Relaxed structures: F-43m AlP(110) on P-1 HfZrO4(001) [baddeleyite (001)]

4 cells of AlP(110) on 3 of HfZrO4(001), with [001] along [010]; the film is strained by −0.6% and −5.0% in the plane and +2.3% along its normal. The learned potential PET-MAD placed the film on the substrate, for up to three pairs of terminations. DFT then relaxed up to 6 Å on each side of the interface, with the rest of the substrate held and the rest of the film rigid, and the same atoms of each slab alone.

The interface (40 Al, 24 Hf, 96 O, 40 P and 24 Zr atoms), relaxed in r2SCAN+rVV10:
224
Lattice="0.0125 5.1936 0 -15.3547 0 0 0 0 53.76" pbc="T T F"
O -12.116 4.133 7.03
O -6.997 4.133 7.03
O -1.879 4.133 7.03
O -14.886 1.612 7.35
O -9.768 1.612 7.35
O -4.649 1.612 7.35
Hf -13.349 2.866 7.954
Hf -8.231 2.866 7.954
Hf -3.113 2.866 7.954
Zr -10.976 0.219 8.159
Zr -5.858 0.219 8.159
Zr -0.739 0.219 8.159
O -14.586 4.178 8.694
O -9.467 4.178 8.694
O -4.349 4.178 8.694
O -12.551 1.336 9.09
O -7.433 1.336 9.09
O -2.315 1.336 9.09
O -12.198 3.843 9.612
O -7.08 3.843 9.612
O -1.962 3.843 9.612
O -10.244 0.973 10.13
O -5.126 0.973 10.13
O -0.008 0.973 10.13
Zr -13.68 5.004 10.523
Zr -8.561 5.004 10.523
Zr -3.443 5.004 10.523
Hf -11.423 2.415 10.906
Hf -6.305 2.415 10.906
Hf -1.187 2.415 10.906
O -14.878 3.546 11.27
O -9.76 3.546 11.27
O -4.642 3.546 11.27
O -12.999 1.329 11.856
O -7.881 1.329 11.856
O -2.763 1.329 11.856
O -12.538 3.974 12.173
O -7.42 3.974 12.173
O -2.302 3.974 12.173
O -10.687 1.769 12.844
O -5.569 1.769 12.844
O -0.45 1.769 12.844
Hf -14.078 2.839 13.122
Hf -8.959 2.839 13.122
Hf -3.841 2.839 13.122
Zr -11.868 0.25 13.55
Zr -6.75 0.25 13.55
Zr -1.632 0.25 13.55
O -15.246 4.355 13.825
O -10.128 4.355 13.825
O -5.01 4.355 13.825
O -13.448 1.379 14.537
O -8.329 1.379 14.537
O -3.211 1.379 14.537
O -12.937 3.871 14.753
O -7.819 3.871 14.753
O -2.7 3.871 14.753
O -11.138 0.894 15.465
O -6.02 0.894 15.465
O -0.902 0.894 15.465
Zr -14.516 4.999 15.74
Zr -9.398 4.999 15.74
Zr -4.28 4.999 15.74
Hf -12.307 2.41 16.168
Hf -7.189 2.41 16.168
Hf -2.07 2.41 16.168
O -10.579 3.48 16.445
O -5.461 3.48 16.445
O -0.343 3.48 16.445
O -13.871 1.296 17.149
O -8.753 1.296 17.149
O -3.635 1.296 17.149
O -13.376 3.943 17.365
O -8.257 3.943 17.365
O -3.139 3.943 17.365
O -11.549 1.758 18.068
O -6.431 1.758 18.068
O -1.313 1.758 18.068
Hf -14.94 2.828 18.346
Hf -9.822 2.828 18.346
Hf -4.704 2.828 18.346
Zr -12.73 0.239 18.773
Zr -7.612 0.239 18.773
Zr -2.494 0.239 18.773
O -10.99 4.344 19.049
O -5.872 4.344 19.049
O -0.754 4.344 19.049
O -14.31 1.368 19.761
O -9.192 1.368 19.761
O -4.074 1.368 19.761
O -13.799 3.859 19.977
O -8.681 3.859 19.977
O -3.563 3.859 19.977
O -12.001 0.883 20.689
O -6.882 0.883 20.689
O -1.764 0.883 20.689
Zr -10.261 4.988 20.964
Zr -5.142 4.988 20.964
Zr -0.024 4.988 20.964
Hf -13.169 2.399 21.392
Hf -8.051 2.399 21.392
Hf -2.933 2.399 21.392
O -11.442 3.469 21.669
O -6.324 3.469 21.669
O -1.205 3.469 21.669
O -14.695 1.256 22.36
O -9.602 1.312 22.359
O -4.475 1.285 22.361
O -14.257 3.933 22.547
O -9.094 3.943 22.587
O -3.973 3.932 22.581
O -2.122 1.696 23.294
O -7.302 1.858 23.345
O -12.597 2.038 23.5
Hf -0.421 2.783 23.558
Hf -5.584 2.875 23.578
Hf -10.736 2.942 23.689
Zr -13.456 0.16 23.889
Zr -8.429 0.248 23.925
O -11.531 4.8 23.86
Zr -3.341 0.211 23.958
O -6.58 4.517 24.166
O -1.636 4.235 24.345
O -4.824 1.379 24.926
O -15.093 1.335 24.982
O -9.869 1.455 24.961
O -14.613 3.914 25.124
O -4.333 3.894 25.2
O -9.353 3.999 25.225
O -11.682 3.247 25.838
O -12.766 0.595 25.873
O -7.658 0.827 25.954
O -2.567 0.832 25.974
Hf -13.487 2.447 26.045
Zr -0.876 4.979 26.149
Zr -5.901 5.088 26.221
Zr -10.909 5.161 26.239
Hf -8.636 2.505 26.43
Hf -3.782 2.432 26.493
O -6.69 3.246 26.562
O -1.934 3.218 26.941
O -5.267 1.438 27.506
O -10.091 1.562 27.541
O -14.343 2.141 27.69
Al -6.207 2.709 28.46
P -4.348 4.142 28.576
P -8.334 3.98 28.685
P -11.957 4.266 28.712
Al -2.106 3.343 28.779
P -0.323 4.765 28.807
Al -10.266 2.66 28.962
Al -13.997 3.154 29.052
Al -4.338 0.305 30.588
P -6.302 1.555 30.59
P -2.443 1.776 30.608
Al -8.18 0.126 30.663
Al -12.023 0.26 30.751
Al -0.481 0.559 30.877
P -10.073 1.476 30.901
P -13.852 1.743 30.896
Al -6.232 2.825 32.633
P -4.351 4.269 32.646
Al -2.451 2.929 32.694
P -8.127 4.185 32.722
P -0.518 4.268 32.711
Al -10.065 2.896 32.751
Al -13.916 2.987 32.822
P -11.981 4.233 32.753
Al -12.009 0.309 34.702
Al -8.171 0.309 34.702
Al -4.332 0.309 34.702
Al -0.493 0.309 34.702
P -13.928 1.633 34.702
P -10.09 1.633 34.702
P -6.251 1.633 34.702
P -2.412 1.633 34.702
Al -13.922 2.906 36.679
Al -10.084 2.906 36.679
Al -6.245 2.906 36.679
Al -2.406 2.906 36.679
P -12.003 4.23 36.678
P -8.164 4.23 36.678
P -4.325 4.23 36.678
P -0.487 4.23 36.678
Al -12.009 0.309 38.655
Al -8.171 0.309 38.655
Al -4.332 0.309 38.655
Al -0.493 0.309 38.655
P -13.928 1.633 38.655
P -10.09 1.633 38.655
P -6.251 1.633 38.655
P -2.412 1.633 38.655
Al -13.922 2.906 40.632
Al -10.084 2.906 40.632
Al -6.245 2.906 40.632
Al -2.406 2.906 40.632
P -12.003 4.23 40.631
P -8.164 4.23 40.631
P -4.325 4.23 40.631
P -0.487 4.23 40.631
Al -12.009 0.328 42.577
Al -8.17 0.328 42.577
Al -4.331 0.328 42.577
Al -0.492 0.328 42.577
P -13.926 1.659 42.626
P -10.087 1.659 42.626
P -6.249 1.659 42.626
P -2.41 1.659 42.626
P -12.001 4.225 44.545
P -8.163 4.225 44.545
P -4.324 4.225 44.545
P -0.485 4.225 44.545
Al -13.923 2.894 44.67
Al -10.084 2.894 44.67
Al -6.245 2.894 44.67
Al -2.407 2.894 44.67
Al -12.006 0.708 46.144
Al -8.167 0.708 46.144
Al -4.328 0.708 46.144
Al -0.49 0.708 46.144
P -13.924 1.799 46.766
P -10.085 1.799 46.766
P -6.247 1.799 46.766
P -2.408 1.799 46.766

The strained slab of F-43m AlP(110) alone (40 Al and 40 P atoms), relaxed in r2SCAN+rVV10:
80
Lattice="0.0125 5.1936 0 -15.3547 0 0 0 0 32" pbc="T T F"
P -12.006 4.444 6.878
P -8.168 4.444 6.878
P -4.329 4.444 6.878
P -0.49 4.444 6.878
Al -13.926 3.338 7.491
Al -10.088 3.338 7.491
Al -6.249 3.338 7.491
Al -2.41 3.338 7.491
Al -12.014 0.334 8.978
Al -8.175 0.334 8.978
Al -4.337 0.334 8.978
Al -0.498 0.334 8.978
P -13.932 1.671 9.1
P -10.093 1.671 9.1
P -6.255 1.671 9.1
P -2.416 1.671 9.1
P -12.006 4.299 11.025
P -8.167 4.298 11.025
P -4.328 4.298 11.025
P -0.49 4.298 11.025
Al -13.926 2.961 11.078
Al -10.088 2.961 11.078
Al -6.249 2.961 11.078
Al -2.41 2.961 11.078
Al -12.013 0.348 13.033
Al -8.175 0.348 13.033
Al -4.336 0.348 13.033
Al -0.497 0.348 13.033
P -13.932 1.671 13.033
P -10.094 1.671 13.033
P -6.255 1.671 13.033
P -2.416 1.671 13.033
Al -13.926 2.944 15.01
Al -10.088 2.944 15.01
Al -6.249 2.944 15.01
Al -2.41 2.944 15.01
P -12.007 4.268 15.009
P -8.168 4.268 15.009
P -4.329 4.268 15.009
P -0.491 4.268 15.009
Al -12.013 0.348 16.986
Al -8.175 0.348 16.986
Al -4.336 0.348 16.986
Al -0.497 0.348 16.986
P -13.932 1.671 16.986
P -10.094 1.671 16.986
P -6.255 1.671 16.986
P -2.416 1.671 16.986
Al -13.926 2.944 18.963
Al -10.088 2.944 18.963
Al -6.249 2.944 18.963
Al -2.41 2.944 18.963
P -12.007 4.268 18.962
P -8.168 4.268 18.962
P -4.329 4.268 18.962
P -0.491 4.268 18.962
Al -12.012 0.366 20.908
Al -8.174 0.366 20.908
Al -4.335 0.366 20.908
Al -0.496 0.366 20.908
P -13.93 1.697 20.957
P -10.091 1.697 20.957
P -6.252 1.697 20.957
P -2.414 1.697 20.957
P -12.005 4.263 22.876
P -8.166 4.263 22.876
P -4.328 4.263 22.876
P -0.489 4.263 22.876
Al -13.927 2.932 23.001
Al -10.088 2.932 23.001
Al -6.249 2.932 23.001
Al -2.411 2.932 23.001
Al -12.01 0.746 24.475
Al -8.171 0.746 24.475
Al -4.332 0.746 24.475
Al -0.494 0.746 24.475
P -13.928 1.837 25.098
P -10.089 1.837 25.098
P -6.251 1.837 25.098
P -2.412 1.837 25.098
